Relaxed point defects in SiGeSe4 (P21)

Each is one defect in a periodic cell, named by the atoms that it adds and removes. Nearby atoms may have rearranged, and its site needn't be the most stable one. Unless it was free, the lattice is the bulk crystal's, which may come from another functional.

One Se vacancy (Ge8Se31Si8, charge +2), loosely relaxed in r2SCAN+rVV10:
47
Lattice="5.1208 -8.3682 6.0906 5.1208 8.3682 6.0906 -2.5624 0 12.1688" pbc="T T T"
Se 3.767 -2.906 4.557
Se 3.83 5.198 4.588
Se 0.3 -1.022 5.075
Si 4.096 -2.79 6.797
Si 4.188 5.309 6.867
Ge 5.704 -5.118 7.173
Se 3.387 -4.967 7.228
Se 3.224 3.341 7.507
Se 3.011 -1.007 7.608
Se 6.271 -2.921 7.658
Se 0.109 1.331 7.729
Se 6.312 5.116 7.67
Ge 5.435 2.998 8.351
Ge 3.492 -1.121 9.936
Se 2.388 5.165 10.607
Se 2.6 -3.189 10.686
Se 5.725 -0.858 10.674
Se 2.67 0.988 10.663
Se 5.853 3.045 10.67
Se -0.472 -1.045 10.751
Si 4.847 1.145 11.379
Si -1.454 0.862 11.481
Si 3.93 -8.161 12.381
Si 3.028 5.128 12.778
Si 2.794 -3.003 12.952
Se 1.814 -1.046 13.543
Se 8.344 -1.085 13.63
Se 5.223 1.016 13.63
Se 5.146 4.985 13.59
Se 1.796 -4.967 13.717
Se 1.992 3.339 13.684
Se 4.908 -3.18 13.848
Se -1.144 1.119 13.755
Ge 4.233 2.978 14.486
Ge 3.945 -5.188 14.609
Ge 2.244 -0.966 15.878
Ge 8.521 -1.175 15.971
Ge 2.446 7.084 15.999
Se 4.471 -0.747 16.64
Se 1.41 1.102 16.681
Se 4.596 3.134 16.803
Se 7.622 0.903 16.863
Se 4.451 -5.396 17.022
Si 3.575 1.204 17.437
Se 7.316 -1.146 19.641
Se 3.916 1.049 19.681
Se 6.679 0.805 22.782

One Se vacancy (Ge8Se31Si8), relaxed in r2SCAN+rVV10:
47
Lattice="5.1208 -8.3682 6.0906 5.1208 8.3682 6.0906 -2.5624 0 12.1688" pbc="T T T"
Se 3.797 -3.127 4.596
Se 0.583 -0.898 4.635
Si 4.363 5.65 6.66
Si 4.118 -3.081 6.858
Se 3.361 3.611 7.033
Se 3.198 -5.073 7.524
Se 3.094 -1.163 7.515
Se 0.113 1.047 7.586
Se 6.252 -3.244 7.662
Ge 5.43 3.186 8.162
Ge 5.408 -5.362 8.358
Ge 3.53 -1.133 9.843
Ge 3.459 7.189 9.995
Se 5.775 -0.758 10.549
Se 5.647 3.198 10.531
Se 2.651 0.958 10.563
Se 5.77 -5.347 10.7
Se 2.586 -3.12 10.703
Se -0.587 -0.879 10.773
Se 9.049 0.757 10.796
Se 2.313 5.32 10.879
Si 4.815 1.203 11.265
Si 4.812 -7.275 11.434
Si -1.593 1.062 11.423
Si 2.909 -3.051 12.961
Si 2.771 5.241 13.129
Se 5.303 1.078 13.497
Se 1.964 -5.049 13.59
Se 1.917 -1.118 13.624
Se 8.284 -1.022 13.72
Se -1.152 1.082 13.669
Se 1.963 3.167 13.66
Se 4.99 5.124 13.677
Se 5.036 -3.247 13.778
Ge 4.16 -5.364 14.45
Ge 4.216 2.984 14.366
Ge 2.253 -1.149 15.966
Ge 2.221 6.871 16.587
Se 1.355 0.935 16.682
Se 4.489 3.092 16.71
Se 4.443 -5.358 16.797
Se 4.471 -0.795 16.757
Se 7.746 0.909 16.875
Si 3.506 1.171 17.422
Se 3.882 1.165 19.668
Se 3.872 5.274 19.735
Se 6.792 -1.459 20.314

One Se vacancy (Ge8Se31Si8, charge +1, atomic moments summing to 0.6 μB), loosely relaxed in r2SCAN+rVV10:
47
Lattice="5.1208 -8.3682 6.0906 5.1208 8.3682 6.0906 -2.5624 0 12.1688" pbc="T T T"
Se 0.659 -0.766 4.547
Se 3.792 5.31 4.615
Se 3.573 -2.638 4.72
Si 4.063 -2.968 6.913
Si 4.166 5.303 6.871
Se 0.057 1.043 7.529
Se 3.262 3.294 7.537
Se 3.201 -4.987 7.575
Se 6.249 -3.149 7.572
Se 3.058 -1.039 7.614
Se 6.331 5.111 7.645
Ge 5.423 -5.245 8.359
Ge 5.453 3.037 8.393
Ge 3.388 -1.119 9.94
Ge 3.561 7.281 9.87
Se 2.384 -3.145 10.646
Se 5.868 -5.242 10.696
Se 5.633 -0.889 10.717
Se -0.653 -0.753 10.721
Se 5.808 3.007 10.729
Se 2.604 5.282 10.7
Se 2.582 0.961 10.771
Si 4.859 -7.166 11.362
Si 4.77 1.105 11.433
Si 2.771 -3.059 12.858
Si 2.875 5.345 12.964
Se 1.923 3.323 13.523
Se 1.886 -5.043 13.639
Se 4.963 -3.28 13.645
Se 8.274 -1.144 13.625
Se -1.22 1.151 13.647
Se 5.235 1.055 13.68
Se 2.007 -1.175 13.825
Se 4.986 5.129 13.836
Ge 4.109 -5.391 14.406
Ge 4.105 2.987 14.373
Ge 3.072 -2.231 15.746
Ge 2.256 7.29 15.997
Se 4.454 -5.218 16.743
Se 7.835 1.038 16.66
Se 4.887 -0.853 16.81
Se 4.006 3.053 16.793
Si 3.498 -7.154 17.5
Si 4.193 1.041 17.658
Se 6.981 -1.117 19.749
Se 3.899 0.943 19.85
Se 6.482 1.008 22.8

One Se vacancy (Ge8Se31Si8, charge +2), relaxed in HSE06:
47
Lattice="5.1208 -8.3682 6.0906 5.1208 8.3682 6.0906 -2.5624 0 12.1688" pbc="T T T"
Se 3.785 -2.913 4.573
Se 3.841 5.207 4.601
Se 0.274 -1.044 5.102
Si 4.101 -2.79 6.807
Si 4.192 5.319 6.872
Ge 5.693 -5.119 7.144
Se 3.39 -4.952 7.22
Se 3.231 3.36 7.509
Se 6.262 -2.935 7.649
Se 3.021 -1.028 7.647
Se 6.309 5.107 7.649
Se 0.096 1.341 7.72
Ge 5.431 3.004 8.327
Ge 3.504 -1.133 9.964
Se 5.83 3.037 10.642
Se 2.401 5.174 10.613
Se 2.591 -3.176 10.709
Se 5.73 -0.844 10.668
Se 2.681 0.967 10.675
Se -0.483 -1.039 10.751
Si 4.846 1.144 11.374
Si -1.454 0.871 11.455
Si 3.926 -8.169 12.386
Si 3.045 5.148 12.774
Si 2.803 -2.998 12.966
Se 1.819 -1.063 13.574
Se 8.347 -1.088 13.644
Se 5.218 1.027 13.619
Se 5.15 4.983 13.574
Se 1.809 -4.947 13.723
Se -1.136 1.143 13.713
Se 2.003 3.377 13.686
Se 4.893 -3.182 13.878
Ge 4.23 2.985 14.458
Ge 3.945 -5.193 14.609
Ge 2.242 -0.974 15.898
Ge 8.528 -1.182 15.982
Ge 2.451 7.081 16.006
Se 4.458 -0.732 16.647
Se 1.413 1.093 16.679
Se 4.583 3.118 16.767
Se 7.612 0.871 16.878
Se 4.446 -5.401 17.007
Si 3.562 1.211 17.431
Se 7.33 -1.157 19.66
Se 3.914 1.064 19.67
Se 6.683 0.785 22.79

One Se vacancy (Ge8Se31Si8, charge +1, atomic moments summing to 0.7 μB), relaxed in HSE06:
47
Lattice="5.1208 -8.3682 6.0906 5.1208 8.3682 6.0906 -2.5624 0 12.1688" pbc="T T T"
Se 1.248 1.014 1.713
Se 3.861 -2.95 4.626
Se 0.261 -1.149 4.976
Si -1.125 0.168 6.194
Si 4.185 5.306 6.812
Si 4.149 -2.81 6.877
Ge 5.781 -5.13 7.269
Se 3.439 -4.947 7.314
Se 0.19 1.355 7.483
Se 3.249 3.338 7.451
Se 3.012 -1.03 7.612
Se 6.301 5.126 7.602
Se 6.241 -2.898 7.86
Ge 5.449 3.013 8.284
Ge 3.491 -1.095 9.928
Se 5.72 -0.783 10.625
Se 2.664 1.006 10.647
Se 5.819 3.071 10.605
Se 2.337 5.138 10.609
Se 2.599 -3.133 10.68
Se -0.459 -0.926 10.768
Si 4.826 1.183 11.351
Si -1.477 0.934 11.59
Si 3.015 5.147 12.764
Si 2.819 -3.024 12.947
Se 5.129 4.98 13.547
Se 1.783 -4.963 13.563
Se 8.262 -1.151 13.583
Se 1.809 -1.095 13.577
Se 5.204 1.035 13.591
Se 1.987 3.363 13.677
Se 4.885 -3.206 13.849
Ge 4.216 2.987 14.446
Ge 3.912 -5.269 14.608
Ge 8.484 -1.246 15.916
Ge 2.263 -1.014 15.889
Ge 2.496 7.153 15.993
Se 4.484 -0.745 16.623
Se 1.444 1.072 16.653
Se 4.611 3.099 16.749
Se 1.335 5.238 16.704
Se 7.63 0.821 16.806
Se 4.347 -5.303 17.245
Si 3.586 1.193 17.409
Se 7.37 -1.13 19.639
Se 3.932 1.062 19.65
Se 6.693 0.82 22.801

One Se vacancy (Ge8Se31Si8), relaxed in HSE06:
47
Lattice="5.1208 -8.3682 6.0906 5.1208 8.3682 6.0906 -2.5624 0 12.1688" pbc="T T T"
Se 0.608 -0.672 4.405
Se 3.84 5.293 4.638
Se 3.916 0.861 4.669
Se 3.979 -3.255 4.833
Si 4.178 5.345 6.884
Se 0.283 1.483 6.95
Si 4.191 -3.229 7.114
Se 3.269 3.357 7.535
Se 3.137 -5.184 7.632
Se 3.192 -1.27 7.638
Se 6.304 5.174 7.683
Se 6.165 -3.528 8.208
Ge 5.461 3.065 8.361
Ge 5.216 -5.688 8.688
Ge 3.494 7.242 9.858
Ge 3.569 -1.187 9.955
Se -0.624 -0.771 10.528
Se 2.667 0.894 10.628
Se 5.773 -0.814 10.716
Se 5.788 3.055 10.697
Se 2.563 5.274 10.729
Se 2.554 -3.133 10.805
Si 4.747 -6.995 10.851
Si 4.802 1.139 11.385
Si 2.861 5.346 12.987
Si 2.826 -2.991 13.053
Se 8.207 -1.156 13.629
Se -1.203 1.029 13.555
Se 5.14 1.073 13.632
Se 1.92 3.367 13.626
Se 1.976 -5.005 13.706
Se 4.982 -3.06 13.752
Se 1.743 -1.158 13.808
Se 4.986 5.142 13.769
Ge 4.247 -5.235 14.298
Ge 4.116 3.035 14.428
Ge 2.256 7.266 15.963
Ge 2.243 -1.222 16.12
Se 4.691 -5.381 16.62
Se 7.654 0.939 16.625
Se 4.466 -0.82 16.814
Se 4.45 3.049 16.765
Si 3.577 -7.198 17.403
Si 3.515 1.131 17.509
Se 6.952 -1.117 19.731
Se 3.952 1.117 19.741
Se 6.54 0.989 22.782
